Relaxed structures: Ca2Al2Se5

In Ca2Al2Se5, every Ca atom was replaced by Zn, Cd or Ba. Each began in the structure of Ca2Al2Se5, and the atoms and the lattice relaxed within its symmetry.

Ca2Al2Se5 (P-3m1), relaxed in LDA (VASP):
{"group": "P-3m1", "cell": {"a": 3.958, "c": 16.387}, "sites": [["Al", "2d", "1/3", "2/3", 0.6564], ["Ca", "2d", "1/3", "2/3", 0.1053], ["Se", "1a", 0, 0, 0], ["Se", "2d", "1/3", "2/3", 0.4053], ["Se", "2d", "1/3", "2/3", 0.7953]]}

Ca2Al2Se5 (P-3m1), relaxed in vdW-DF3-opt1 (Quantum ESPRESSO):
{"group": "P-3m1", "cell": {"a": 3.999, "c": 16.575}, "sites": [["Al", "2d", "1/3", "2/3", 0.6573], ["Ca", "2d", "1/3", "2/3", 0.1054], ["Se", "1a", 0, 0, 0], ["Se", "2d", "1/3", "2/3", 0.4042], ["Se", "2d", "1/3", "2/3", 0.7954]]}

Ca2Al2Se5 (P-3m1), relaxed in optB88-vdW (CP2K):
{"group": "P-3m1", "cell": {"a": 4.048, "c": 16.736}, "sites": [["Al", "2d", "1/3", "2/3", 0.6586], ["Ca", "2d", "1/3", "2/3", 0.1056], ["Se", "1a", 0, 0, 0], ["Se", "2d", "1/3", "2/3", 0.4027], ["Se", "2d", "1/3", "2/3", 0.7962]]}

Zn2Al2Se5 (P-3m1), unstable to distortion according to a learned potential, relaxed in rVV10 (our DFT code):
{"group": "P-3m1", "cell": {"a": 3.897, "c": 15.976}, "sites": [["Al", "2d", "1/3", "2/3", 0.6706], ["Se", "1a", 0, 0, 0], ["Se", "2d", "1/3", "2/3", 0.3978], ["Se", "2d", "1/3", "2/3", 0.8168], ["Zn", "2d", "1/3", "2/3", 0.0995]]}

Cd2Al2Se5 (P-3m1), relaxed in rVV10 (our DFT code):
{"group": "P-3m1", "cell": {"a": 4.016, "c": 16.405}, "sites": [["Al", "2d", "1/3", "2/3", 0.6613], ["Cd", "2d", "1/3", "2/3", 0.1037], ["Se", "1a", 0, 0, 0], ["Se", "2d", "1/3", "2/3", 0.402], ["Se", "2d", "1/3", "2/3", 0.8031]]}

Ba2Al2Se5 (P-3m1), relaxed in rVV10 (our DFT code):
{"group": "P-3m1", "cell": {"a": 4.662, "c": 14.977}, "sites": [["Al", "2d", "1/3", "2/3", 0.5954], ["Ba", "2d", "1/3", "2/3", 0.1299], ["Se", "1a", 0, 0, 0], ["Se", "2d", "1/3", "2/3", 0.4274], ["Se", "2d", "1/3", "2/3", 0.7518]]}

Ba2Al2Se5 (P-3m1), relaxed in r2SCAN+D3(BJ) (our DFT code):
{"group": "P-3m1", "cell": {"a": 4.587, "c": 14.912}, "sites": [["Al", "2d", "1/3", "2/3", 0.5946], ["Ba", "2d", "1/3", "2/3", 0.1308], ["Se", "1a", 0, 0, 0], ["Se", "2d", "1/3", "2/3", 0.4283], ["Se", "2d", "1/3", "2/3", 0.7492]]}

Ba2Al2Se5 (P-3m1), relaxed in LDA (VASP):
{"group": "P-3m1", "cell": {"a": 4.527, "c": 14.761}, "sites": [["Al", "2d", "1/3", "2/3", 0.5961], ["Ba", "2d", "1/3", "2/3", 0.1291], ["Se", "1a", 0, 0, 0], ["Se", "2d", "1/3", "2/3", 0.4276], ["Se", "2d", "1/3", "2/3", 0.7525]]}

Ba2Al2Se5 (P-3m1), relaxed in vdW-DF3-opt1 (Quantum ESPRESSO):
{"group": "P-3m1", "cell": {"a": 4.583, "c": 14.894}, "sites": [["Al", "2d", "1/3", "2/3", 0.5955], ["Ba", "2d", "1/3", "2/3", 0.1296], ["Se", "1a", 0, 0, 0], ["Se", "2d", "1/3", "2/3", 0.4276], ["Se", "2d", "1/3", "2/3", 0.7515]]}

Ba2Al2Se5 (P-3m1), relaxed in optB88-vdW (CP2K):
{"group": "P-3m1", "cell": {"a": 4.682, "c": 14.934}, "sites": [["Al", "2d", "1/3", "2/3", 0.5946], ["Ba", "2d", "1/3", "2/3", 0.1308], ["Se", "1a", 0, 0, 0], ["Se", "2d", "1/3", "2/3", 0.4276], ["Se", "2d", "1/3", "2/3", 0.7509]]}
